Relaxed structures: Hf10Ge7

One point defect at a time was put into Hf10Ge7: Ge vacancy (12-fold site); Hf vacancy (site 2 of 3); Hf vacancy (site 3 of 3). The perfect cell has 34 atoms. Its lattice was held, and the atoms relaxed.

Hf10Ge7 (P-31m), relaxed in r2SCAN:
{"group": "P-31m", "cell": {"a": 8.076, "c": 5.639}, "sites": [["Ge", "1a", 0, 0, 0], ["Ge", "6k", 0, 0.3901, 0.7531], ["Hf", "2c", "1/3", "2/3", 0], ["Hf", "2d", "1/3", "2/3", 0.5], ["Hf", "6k", 0, 0.2634, 0.2624]]}

Hf10Ge7 (P-31m), relaxed in PBEsol:
{"group": "P-31m", "cell": {"a": 8.023, "c": 5.594}, "sites": [["Ge", "1a", 0, 0, 0], ["Ge", "6k", 0, 0.3896, 0.7546], ["Hf", "2c", "1/3", "2/3", 0], ["Hf", "2d", "1/3", "2/3", 0.5], ["Hf", "6k", 0, 0.2637, 0.2641]]}

A neutral Ge vacancy (12-fold site) in Hf10Ge7 (P-31m), 34-atom cell, relaxed in r2SCAN:
33
Lattice="8.0764 0 0 -4.0382 6.9944 0 0 0 11.2786" pbc="T T T"
Ge 8.058 0 0.003
Hf 4.04 2.335 0.002
Hf 0.002 4.659 0.002
Hf 2.153 0 1.409
Ge 4.932 0 1.435
Ge 1.569 2.726 1.399
Ge 5.607 4.268 1.399
Hf -1.061 1.853 1.483
Hf 2.977 5.142 1.483
Hf 4.029 2.314 2.813
Hf -0.009 4.681 2.813
Hf 1.083 1.85 4.142
Hf -2.956 5.144 4.142
Hf 5.899 0 4.198
Ge -1.561 2.715 4.244
Ge 2.477 4.279 4.244
Ge 0.057 0 5.61
Hf 4.044 2.329 5.647
Hf 0.005 4.666 5.647
Ge 4.907 0 6.982
Ge 1.576 2.711 7.014
Ge -2.463 4.283 7.014
Hf 7.016 1.83 7.119
Hf 2.978 5.164 7.119
Hf 2.087 0 7.238
Hf 4.033 2.336 8.46
Hf -0.005 4.659 8.46
Hf 5.943 0 9.773
Hf 1.061 1.842 9.801
Hf 5.099 5.153 9.801
Ge 3.151 0 9.901
Ge 6.5 2.726 9.882
Ge 2.462 4.268 9.882

A neutral Ge vacancy (12-fold site) in Hf10Ge7 (P-31m), 34-atom cell, relaxed in PBEsol:
33
Lattice="8.0234 0 0 -4.0117 6.9485 0 0 0 11.1887" pbc="T T T"
Ge 8.011 0 0.007
Hf 4.015 2.32 0.003
Hf 0.003 4.629 0.003
Hf 2.149 0 1.419
Ge 4.912 0 1.402
Ge 1.56 2.704 1.377
Ge 5.572 4.244 1.377
Hf -1.051 1.841 1.488
Hf 2.96 5.108 1.488
Hf 4.006 2.302 2.79
Hf -0.006 4.646 2.79
Hf 1.092 1.83 4.102
Hf -2.92 5.118 4.102
Hf 5.833 0 4.155
Ge -1.543 2.692 4.223
Ge 2.469 4.256 4.223
Ge 0.035 0 5.56
Hf 4.013 2.305 5.601
Hf 0.002 4.644 5.601
Ge 4.877 0 6.939
Ge 1.557 2.69 6.949
Ge -2.455 4.258 6.949
Hf 6.962 1.822 7.069
Hf 2.951 5.127 7.069
Hf 2.073 0 7.171
Hf 4.003 2.321 8.391
Hf -0.008 4.627 8.391
Hf 5.903 0 9.689
Hf 1.055 1.831 9.713
Hf 5.066 5.117 9.713
Ge 3.126 0 9.827
Ge 6.46 2.705 9.812
Ge 2.448 4.244 9.812

A neutral Hf vacancy (site 2 of 3) in Hf10Ge7 (P-31m), 34-atom cell, relaxed in r2SCAN:
{"group": "P312", "cell": {"a": 8.076, "c": 11.279}, "sites": [["Ge", "2g", 0, 0, 0.249], ["Ge", "6l", 0.0041, 0.3928, 0.628], ["Ge", "6l", 0.3904, 0.0011, 0.1248], ["Hf", "1d", "1/3", "2/3", 0.5], ["Hf", "1e", "2/3", "1/3", 0], ["Hf", "1f", "2/3", "1/3", 0.5], ["Hf", "2h", "1/3", "2/3", 0.234], ["Hf", "2i", "2/3", "1/3", 0.251], ["Hf", "6l", 0.0003, 0.2639, 0.8813], ["Hf", "6l", 0.2637, 0.0012, 0.3819]]}

A neutral Hf vacancy (site 2 of 3) in Hf10Ge7 (P-31m), 34-atom cell, relaxed in PBEsol:
{"group": "P312", "cell": {"a": 8.023, "c": 11.189}, "sites": [["Ge", "2g", 0, 0, 0.2491], ["Ge", "6l", 0.0044, 0.3924, 0.6288], ["Ge", "6l", 0.3899, 0.0014, 0.1252], ["Hf", "1d", "1/3", "2/3", 0.5], ["Hf", "1e", "2/3", "1/3", 0], ["Hf", "1f", "2/3", "1/3", 0.5], ["Hf", "2h", "1/3", "2/3", 0.2339], ["Hf", "2i", "2/3", "1/3", 0.2511], ["Hf", "6l", 0.0007, 0.2643, 0.8823], ["Hf", "6l", 0.264, 0.0013, 0.3826]]}

A neutral Hf vacancy (site 3 of 3) in Hf10Ge7 (P-31m), 34-atom cell, relaxed in r2SCAN:
33
Lattice="8.0764 0 0 -4.0382 6.9944 0 0 0 11.2786" pbc="T T T"
Ge 0.353 0 0.294
Ge 4.93 0 1.397
Hf 6.976 1.835 1.441
Ge 1.549 2.67 1.385
Ge -2.489 4.324 1.385
Hf 2.937 5.16 1.441
Hf 4.002 2.306 2.798
Hf -0.036 4.688 2.798
Hf 5.925 0 4.111
Hf 1.057 1.861 4.199
Ge 6.48 2.714 4.228
Ge 2.442 4.281 4.228
Hf 5.096 5.134 4.199
Ge 3.115 0 4.271
Ge 8.046 0 5.612
Hf 4.024 2.335 5.621
Hf -0.015 4.659 5.621
Ge 1.571 2.723 7.017
Ge 5.609 4.272 7.017
Hf 2.114 0 7.105
Ge 4.909 0 7.065
Hf 7.008 1.833 7.122
Hf 2.969 5.161 7.122
Hf 4.034 2.354 8.458
Hf -0.005 4.641 8.458
Ge 3.192 0 9.753
Hf 1.035 1.8 9.764
Hf 5.073 5.194 9.764
Hf 6.057 0 9.927
Ge 6.493 2.715 9.88
Ge 2.455 4.279 9.88
Hf 4.036 2.311 11.262
Hf -0.003 4.684 11.262

A neutral Hf vacancy (site 3 of 3) in Hf10Ge7 (P-31m), 34-atom cell, relaxed in PBEsol:
33
Lattice="8.0234 0 0 -4.0117 6.9485 0 0 0 11.1887" pbc="T T T"
Ge 0.393 0 0.332
Ge 4.871 0 1.383
Hf 6.912 1.827 1.437
Ge 1.537 2.624 1.358
Ge -2.475 4.324 1.358
Hf 2.9 5.121 1.437
Hf 3.981 2.311 2.774
Hf -0.03 4.638 2.774
Hf 5.879 0 4.076
Hf 1.048 1.843 4.144
Hf 5.06 5.105 4.144
Ge 3.093 0 4.218
Ge 6.439 2.693 4.207
Ge 2.427 4.255 4.207
Ge 7.991 0 5.57
Hf 3.996 2.314 5.575
Hf -0.016 4.635 5.575
Ge 1.556 2.702 6.949
Ge 5.567 4.246 6.949
Ge 4.88 0 7.011
Hf 2.098 0 7.06
Hf 6.958 1.825 7.075
Hf 2.947 5.123 7.075
Hf 4.005 2.334 8.389
Hf -0.006 4.614 8.389
Ge 3.177 0 9.698
Hf 1.03 1.789 9.677
Hf 5.042 5.16 9.677
Ge 6.452 2.7 9.803
Ge 2.44 4.249 9.803
Hf 6.041 0 9.856
Hf 4.016 2.308 11.172
Hf 0.004 4.64 11.172
